Relaxed structures from a DFT study of Ru(C2H5)Cp(CO)2 adsorbed on Ru(0001) precovered with 7.5 NH per nm²

They can include metastable forms and reference structures, such as a clean host or a free molecule. Learned potentials proposed many of the starting structures, and made any amorphous part.

A slab (C9H22N12O2Ru101), relaxed in rev-vdW-DF2 with the first 50 atoms held:
146
Lattice="13.5531 0 0 -6.7765 11.7373 0 0 0 27.5" pbc="T T F"
Ru 0 1.565 6
Ru 2.711 1.565 6
Ru 5.421 1.565 6
Ru 8.132 1.565 6
Ru 10.842 1.565 6
Ru -1.355 3.912 6
Ru 1.355 3.912 6
Ru 4.066 3.912 6
Ru 6.777 3.912 6
Ru 9.487 3.912 6
Ru -2.711 6.26 6
Ru 0 6.26 6
Ru 2.711 6.26 6
Ru 5.421 6.26 6
Ru 8.132 6.26 6
Ru -4.066 8.607 6
Ru -1.355 8.607 6
Ru 1.355 8.607 6
Ru 4.066 8.607 6
Ru 6.776 8.607 6
Ru -5.421 10.955 6
Ru -2.711 10.955 6
Ru 0 10.955 6
Ru 2.711 10.955 6
Ru 5.421 10.955 6
Ru 1.355 0.782 8.138
Ru 4.066 0.782 8.138
Ru 6.777 0.782 8.138
Ru 9.487 0.782 8.138
Ru 12.198 0.782 8.138
Ru 0 3.13 8.138
Ru 2.711 3.13 8.138
Ru 5.421 3.13 8.138
Ru 8.132 3.13 8.138
Ru 10.843 3.13 8.138
Ru -1.355 5.477 8.138
Ru 1.355 5.477 8.138
Ru 4.066 5.477 8.138
Ru 6.777 5.477 8.138
Ru 9.487 5.477 8.138
Ru -2.711 7.825 8.138
Ru 0 7.825 8.138
Ru 2.711 7.825 8.138
Ru 5.421 7.825 8.138
Ru 8.132 7.825 8.138
Ru -4.066 10.172 8.138
Ru -1.355 10.172 8.138
Ru 1.355 10.172 8.138
Ru 4.066 10.172 8.138
Ru 6.777 10.172 8.138
Ru 2.715 1.581 10.248
Ru 8.131 1.564 10.241
Ru -1.347 3.884 10.239
Ru 4.072 3.916 10.24
Ru -4.079 8.61 10.227
Ru 1.378 8.61 10.233
Ru 0.01 10.946 10.246
Ru -2.714 10.95 10.233
Ru -0.005 1.558 10.27
Ru 5.433 1.576 10.258
Ru 10.837 1.572 10.271
Ru 1.354 3.897 10.263
Ru 6.776 3.895 10.283
Ru 9.5 3.911 10.26
Ru -2.695 6.262 10.268
Ru 0.002 6.258 10.281
Ru 2.73 6.273 10.281
Ru 5.418 6.264 10.28
Ru 8.136 6.283 10.271
Ru -1.357 8.617 10.31
Ru 4.068 8.595 10.253
Ru 6.78 8.597 10.255
Ru -5.413 10.937 10.316
Ru 5.425 10.953 10.256
Ru 2.703 10.95 10.362
Ru 1.341 0.791 12.34
Ru 4.061 0.779 12.315
Ru 1.417 5.444 12.318
Ru 6.789 5.484 12.334
Ru 9.447 5.47 12.334
Ru 6.772 0.814 12.445
Ru 0.01 3.132 12.351
Ru 2.659 3.103 12.425
Ru 5.36 3.146 12.428
Ru 8.109 3.164 12.443
Ru 4.026 5.424 12.387
Ru 2.715 7.798 12.442
Ru 8.174 7.782 12.437
Ru -4.055 10.177 12.448
Ru 9.482 0.777 12.487
Ru 12.231 0.778 12.46
Ru -1.317 5.539 12.471
Ru -2.65 7.773 12.466
Ru -0.052 7.772 12.466
Ru 5.407 7.771 12.451
Ru -1.373 10.228 12.472
Ru 1.335 10.164 12.462
Ru 4.065 10.196 12.486
Ru 6.808 10.184 12.468
Ru 10.866 3.179 12.583
N 6.808 8.519 13.646
N 10.878 1.53 13.707
N 8.068 1.622 13.685
N -1.181 3.967 13.706
N 9.39 4.065 13.708
N 1.331 8.538 13.665
N -4.025 8.562 13.668
N 4.056 8.566 13.676
N -0.002 10.984 13.694
N 5.49 10.986 13.71
N -2.769 11.068 13.683
N -1.355 7.033 13.803
C 5.453 4.468 14.003
C 2.537 2.287 14.186
O 6.399 5.13 14.493
H 10.903 1.497 14.734
H 8.058 1.635 14.713
H -1.197 3.98 14.734
H 9.337 4.067 14.734
H 6.808 8.524 14.673
H -4.032 8.586 14.695
H 1.341 8.565 14.693
H 4.069 8.661 14.699
H -0.008 11.03 14.721
H 5.497 11.011 14.737
H -2.779 11.098 14.711
O 1.963 1.405 14.795
H 5.161 1.634 14.841
H 1.255 5.848 14.762
H -1.364 7.034 14.83
Ru 3.694 3.922 14.854
H 3.732 6.844 15.205
C 2.007 5.431 15.44
C 4.842 2.243 15.697
C 3.304 5.981 15.701
H 6.76 3.242 16.02
H 1.012 3.586 16.245
C 1.859 4.268 16.249
H 4.102 1.658 16.265
C 6.041 2.606 16.559
C 3.954 5.169 16.68
H 6.573 1.688 16.878
C 3.056 4.097 17
H 4.942 5.339 17.096
H 5.762 3.138 17.483
H 3.249 3.293 17.706

A slab (C9H22N12O2Ru101), relaxed in rev-vdW-DF2 with the first 50 atoms held:
146
Lattice="13.5531 0 0 -6.7765 11.7373 0 0 0 27.5" pbc="T T F"
Ru 0 1.565 6
Ru 2.711 1.565 6
Ru 5.421 1.565 6
Ru 8.132 1.565 6
Ru 10.842 1.565 6
Ru -1.355 3.912 6
Ru 1.355 3.912 6
Ru 4.066 3.912 6
Ru 6.777 3.912 6
Ru 9.487 3.912 6
Ru -2.711 6.26 6
Ru 0 6.26 6
Ru 2.711 6.26 6
Ru 5.421 6.26 6
Ru 8.132 6.26 6
Ru -4.066 8.607 6
Ru -1.355 8.607 6
Ru 1.355 8.607 6
Ru 4.066 8.607 6
Ru 6.776 8.607 6
Ru -5.421 10.955 6
Ru -2.711 10.955 6
Ru 0 10.955 6
Ru 2.711 10.955 6
Ru 5.421 10.955 6
Ru 1.355 0.782 8.138
Ru 4.066 0.782 8.138
Ru 6.777 0.782 8.138
Ru 9.487 0.782 8.138
Ru 12.198 0.782 8.138
Ru 0 3.13 8.138
Ru 2.711 3.13 8.138
Ru 5.421 3.13 8.138
Ru 8.132 3.13 8.138
Ru 10.843 3.13 8.138
Ru -1.355 5.477 8.138
Ru 1.355 5.477 8.138
Ru 4.066 5.477 8.138
Ru 6.777 5.477 8.138
Ru 9.487 5.477 8.138
Ru -2.711 7.825 8.138
Ru 0 7.825 8.138
Ru 2.711 7.825 8.138
Ru 5.421 7.825 8.138
Ru 8.132 7.825 8.138
Ru -4.066 10.172 8.138
Ru -1.355 10.172 8.138
Ru 1.355 10.172 8.138
Ru 4.066 10.172 8.138
Ru 6.777 10.172 8.138
Ru 5.409 1.575 10.226
Ru 10.853 1.567 10.237
Ru -1.34 3.897 10.239
Ru 4.07 3.907 10.244
Ru -2.718 6.242 10.228
Ru 8.137 6.242 10.226
Ru 5.44 6.254 10.243
Ru -1.339 8.621 10.25
Ru 1.359 8.581 10.226
Ru 4.062 8.618 10.25
Ru -2.692 10.973 10.226
Ru 2.723 10.953 10.244
Ru 5.414 10.966 10.242
Ru -0.014 1.586 10.282
Ru 2.724 1.57 10.323
Ru 8.144 1.557 10.275
Ru 1.341 3.908 10.255
Ru 6.769 3.916 10.329
Ru 9.485 3.929 10.278
Ru 0.005 6.268 10.276
Ru 2.724 6.264 10.319
Ru -4.056 8.596 10.312
Ru 6.774 8.6 10.28
Ru -0.009 10.947 10.308
Ru -5.414 10.95 10.256
Ru -1.374 5.464 12.32
Ru 6.826 10.145 12.342
Ru 12.163 0.747 12.406
Ru 1.358 0.793 12.354
Ru 6.844 0.755 12.447
Ru 2.707 3.129 12.444
Ru 5.437 3.121 12.447
Ru 10.852 3.091 12.355
Ru 8.163 3.159 12.372
Ru 1.334 5.499 12.393
Ru 4.082 5.483 12.444
Ru 9.503 5.469 12.448
Ru -2.667 7.798 12.441
Ru 5.4 7.849 12.43
Ru 4.125 10.213 12.369
Ru 4.062 0.776 12.454
Ru 9.465 0.774 12.465
Ru -0.061 3.13 12.527
Ru 6.796 5.478 12.459
Ru 0.041 7.815 12.468
Ru 2.708 7.824 12.478
Ru 8.131 7.905 12.5
Ru -4.147 10.158 12.461
Ru -1.405 10.159 12.461
Ru 1.359 10.24 12.474
N 5.492 1.55 13.663
N 4.067 3.904 13.674
N 1.339 3.959 13.663
N -2.646 6.193 13.662
N 5.429 6.288 13.672
N 8.157 6.253 13.682
N -1.343 8.594 13.688
N 1.371 8.624 13.694
N 4.104 8.71 13.666
N -2.803 10.959 13.686
N 8.142 0.002 13.774
N 8.056 9.468 13.783
C -0.184 1.453 13.947
C 9.844 2.223 14.002
O 0.844 0.965 14.495
O 8.796 2.737 14.506
H 4.269 11.343 14.641
H 5.488 1.535 14.691
H 1.427 3.932 14.683
H 4.07 3.91 14.702
H 8.153 6.237 14.709
H -2.658 6.308 14.681
H 5.418 6.297 14.7
H -1.338 8.594 14.716
H 1.366 8.638 14.721
H 4.095 8.713 14.693
H -2.811 10.955 14.714
H 8.12 0.061 14.797
H -5.49 9.536 14.806
Ru 11.704 2.223 14.885
H -0.619 5.009 15.118
C 11.322 0.158 15.551
H 10.275 4.64 15.603
C -1.056 4.24 15.752
H 5.528 11.515 15.876
C 11.098 4.063 16.013
H 9.312 0.446 16.371
H 0.716 3.019 16.423
C -0.355 3.211 16.447
C 3.481 11.672 16.614
H 3.253 10.592 16.705
C 10.941 2.925 16.855
C -1.301 2.389 17.103
H 9.998 2.548 17.235
H 10.557 0.275 17.618
H 12.485 1.511 17.699

A slab (C9H22N12O2Ru101), relaxed in rev-vdW-DF2 with the first 50 atoms held:
146
Lattice="13.5531 0 0 -6.7765 11.7373 0 0 0 27.5" pbc="T T F"
Ru 0 1.565 6
Ru 2.711 1.565 6
Ru 5.421 1.565 6
Ru 8.132 1.565 6
Ru 10.842 1.565 6
Ru -1.355 3.912 6
Ru 1.355 3.912 6
Ru 4.066 3.912 6
Ru 6.777 3.912 6
Ru 9.487 3.912 6
Ru -2.711 6.26 6
Ru 0 6.26 6
Ru 2.711 6.26 6
Ru 5.421 6.26 6
Ru 8.132 6.26 6
Ru -4.066 8.607 6
Ru -1.355 8.607 6
Ru 1.355 8.607 6
Ru 4.066 8.607 6
Ru 6.776 8.607 6
Ru -5.421 10.955 6
Ru -2.711 10.955 6
Ru 0 10.955 6
Ru 2.711 10.955 6
Ru 5.421 10.955 6
Ru 1.355 0.782 8.138
Ru 4.066 0.782 8.138
Ru 6.777 0.782 8.138
Ru 9.487 0.782 8.138
Ru 12.198 0.782 8.138
Ru 0 3.13 8.138
Ru 2.711 3.13 8.138
Ru 5.421 3.13 8.138
Ru 8.132 3.13 8.138
Ru 10.843 3.13 8.138
Ru -1.355 5.477 8.138
Ru 1.355 5.477 8.138
Ru 4.066 5.477 8.138
Ru 6.777 5.477 8.138
Ru 9.487 5.477 8.138
Ru -2.711 7.825 8.138
Ru 0 7.825 8.138
Ru 2.711 7.825 8.138
Ru 5.421 7.825 8.138
Ru 8.132 7.825 8.138
Ru -4.066 10.172 8.138
Ru -1.355 10.172 8.138
Ru 1.355 10.172 8.138
Ru 4.066 10.172 8.138
Ru 6.777 10.172 8.138
Ru 5.407 1.572 10.228
Ru 10.849 1.567 10.233
Ru -1.334 3.893 10.236
Ru 1.342 3.888 10.242
Ru 4.063 3.907 10.245
Ru -2.705 6.248 10.231
Ru 8.136 6.259 10.249
Ru -1.358 8.621 10.229
Ru 4.088 8.617 10.243
Ru -5.419 10.954 10.244
Ru -2.701 10.967 10.244
Ru 2.731 10.956 10.227
Ru -0.017 1.582 10.281
Ru 2.725 1.574 10.322
Ru 8.138 1.56 10.278
Ru 6.771 3.909 10.329
Ru 9.479 3.926 10.279
Ru 0.004 6.258 10.283
Ru 2.724 6.254 10.308
Ru 5.433 6.274 10.273
Ru -4.062 8.582 10.319
Ru 1.365 8.589 10.26
Ru 6.781 8.611 10.26
Ru -0.022 10.949 10.277
Ru 5.42 10.963 10.26
Ru 1.36 0.751 12.346
Ru -1.399 5.441 12.324
Ru 6.817 10.192 12.341
Ru 1.365 10.272 12.328
Ru 12.166 0.743 12.415
Ru 2.71 3.131 12.435
Ru 10.859 3.094 12.354
Ru 8.164 3.156 12.375
Ru 9.514 5.46 12.446
Ru -4.093 10.178 12.352
Ru 4.063 10.205 12.361
Ru 6.841 0.74 12.452
Ru 4.066 0.774 12.46
Ru 9.459 0.765 12.462
Ru -0.062 3.119 12.525
Ru 5.437 3.114 12.451
Ru 1.334 5.543 12.478
Ru 4.1 5.466 12.456
Ru 6.782 5.451 12.478
Ru -2.678 7.803 12.454
Ru 0.069 7.817 12.468
Ru 2.647 7.812 12.482
Ru 8.156 7.863 12.485
Ru -1.369 10.141 12.457
Ru 5.397 7.875 12.581
N 5.502 1.543 13.67
N 1.342 3.923 13.658
N 4.068 3.883 13.68
N -2.647 6.195 13.672
N 5.412 6.232 13.723
N 8.169 6.21 13.679
N -1.297 8.598 13.693
N 3.942 8.741 13.696
N 6.858 8.774 13.713
N -2.813 10.928 13.669
N 1.351 7.05 13.806
N 1.371 11.658 13.758
C -0.185 1.439 13.949
C 9.839 2.189 13.995
O 0.841 0.953 14.496
O 8.795 2.717 14.498
H 4.266 11.342 14.636
H 5.508 1.534 14.697
H 1.421 3.892 14.68
H 4.073 3.881 14.708
H 8.165 6.21 14.707
H -2.673 6.302 14.692
H -1.315 8.585 14.72
H 3.937 8.764 14.724
H 6.852 8.804 14.74
H -2.806 10.904 14.695
H 5.404 6.199 14.751
H 1.345 7.083 14.832
H 1.359 11.711 14.781
Ru 11.7 2.221 14.877
H -0.625 5.002 15.11
C 11.316 0.155 15.546
H 10.27 4.633 15.597
C -1.06 4.235 15.749
H 5.52 11.513 15.877
C 11.095 4.058 16.008
H 9.304 0.457 16.356
H 0.714 3.018 16.425
C -0.357 3.209 16.447
C 3.468 11.676 16.603
H 3.231 10.598 16.689
C 10.939 2.92 16.849
C -1.304 2.386 17.101
H 9.996 2.541 17.227
H 10.542 0.273 17.609
H 12.483 1.507 17.695

A slab (C9H22N12O2Ru101), relaxed in rev-vdW-DF2 with the first 50 atoms held:
146
Lattice="13.5531 0 0 -6.7765 11.7373 0 0 0 27.5" pbc="T T F"
Ru 0 1.565 6
Ru 2.711 1.565 6
Ru 5.421 1.565 6
Ru 8.132 1.565 6
Ru 10.842 1.565 6
Ru -1.355 3.912 6
Ru 1.355 3.912 6
Ru 4.066 3.912 6
Ru 6.777 3.912 6
Ru 9.487 3.912 6
Ru -2.711 6.26 6
Ru 0 6.26 6
Ru 2.711 6.26 6
Ru 5.421 6.26 6
Ru 8.132 6.26 6
Ru -4.066 8.607 6
Ru -1.355 8.607 6
Ru 1.355 8.607 6
Ru 4.066 8.607 6
Ru 6.776 8.607 6
Ru -5.421 10.955 6
Ru -2.711 10.955 6
Ru 0 10.955 6
Ru 2.711 10.955 6
Ru 5.421 10.955 6
Ru 1.355 0.782 8.138
Ru 4.066 0.782 8.138
Ru 6.777 0.782 8.138
Ru 9.487 0.782 8.138
Ru 12.198 0.782 8.138
Ru 0 3.13 8.138
Ru 2.711 3.13 8.138
Ru 5.421 3.13 8.138
Ru 8.132 3.13 8.138
Ru 10.843 3.13 8.138
Ru -1.355 5.477 8.138
Ru 1.355 5.477 8.138
Ru 4.066 5.477 8.138
Ru 6.777 5.477 8.138
Ru 9.487 5.477 8.138
Ru -2.711 7.825 8.138
Ru 0 7.825 8.138
Ru 2.711 7.825 8.138
Ru 5.421 7.825 8.138
Ru 8.132 7.825 8.138
Ru -4.066 10.172 8.138
Ru -1.355 10.172 8.138
Ru 1.355 10.172 8.138
Ru 4.066 10.172 8.138
Ru 6.777 10.172 8.138
Ru 5.408 1.579 10.221
Ru 10.872 1.556 10.229
Ru 1.355 3.916 10.238
Ru 8.115 6.248 10.228
Ru 5.435 6.253 10.24
Ru -1.337 8.613 10.25
Ru 1.36 8.592 10.226
Ru 4.058 8.607 10.248
Ru -2.687 10.98 10.24
Ru 5.404 10.969 10.244
Ru -0.024 1.548 10.289
Ru 2.727 1.552 10.285
Ru 8.14 1.558 10.288
Ru -1.35 3.901 10.26
Ru 4.071 3.915 10.251
Ru 6.772 3.933 10.287
Ru 9.498 3.908 10.295
Ru -2.733 6.253 10.25
Ru 0.016 6.276 10.276
Ru 2.713 6.258 10.266
Ru -4.071 8.601 10.286
Ru 6.782 8.601 10.297
Ru -5.423 10.949 10.281
Ru -0.011 10.944 10.326
Ru 2.715 10.961 10.297
Ru 1.358 0.82 12.331
Ru 8.089 3.171 12.336
Ru -1.413 5.452 12.341
Ru -2.646 7.818 12.343
Ru 0.05 3.124 12.376
Ru 5.415 3.125 12.355
Ru 2.711 3.151 12.365
Ru 1.369 5.464 12.382
Ru 4.079 5.475 12.359
Ru 2.707 7.844 12.359
Ru 5.35 7.803 12.373
Ru 4.13 10.123 12.374
Ru 4.058 0.816 12.471
Ru 6.849 0.777 12.487
Ru 9.422 0.775 12.466
Ru 12.217 0.822 12.49
Ru 10.866 3.202 12.456
Ru 6.764 5.445 12.492
Ru 9.554 5.452 12.459
Ru 0.008 7.81 12.474
Ru 8.159 7.887 12.482
Ru -1.398 10.145 12.488
Ru 6.834 10.134 12.474
Ru -4.13 10.16 12.457
Ru 1.388 10.238 12.502
N 5.459 1.65 13.679
N 10.799 1.628 13.668
N 1.376 3.899 13.673
N 5.336 6.266 13.681
N 8.184 6.253 13.669
N -1.395 8.524 13.715
N 1.434 8.584 13.683
N 5.433 10.915 13.664
N -2.789 10.983 13.688
N 8.145 0.018 13.821
N -2.641 4.742 13.781
N -5.399 9.403 13.806
H 5.441 1.645 14.705
H 10.769 1.636 14.694
H 1.399 3.885 14.697
H 5.312 6.243 14.706
H 8.196 6.256 14.696
H -1.389 8.544 14.742
H 1.384 8.565 14.708
H 5.422 10.909 14.693
H -2.805 10.98 14.715
H 8.159 0.051 14.846
H -2.652 4.728 14.806
H -5.342 9.467 14.828
H 6.319 8.315 15.244
H 3.736 8.917 15.343
C 5.732 8.366 16.161
C 4.351 8.691 16.215
O 1.252 0.002 16.485
C 7.056 11.206 16.827
O 10.57 0.988 16.88
C 11.25 0.063 17.073
Ru 5.523 10.3 17.369
C 6.189 8.123 17.505
C 3.943 8.657 17.594
H 7.193 7.828 17.799
H 2.941 8.846 17.971
C 5.074 8.291 18.377
H 12.722 0.44 19.323
C 5.9 11.08 19.36
H 5.091 8.19 19.459
H -5.486 10.815 19.45
H 5.005 10.814 19.943
C 7.163 10.529 20.008
H 7.157 9.431 20.079
H -6.277 10.92 21.035
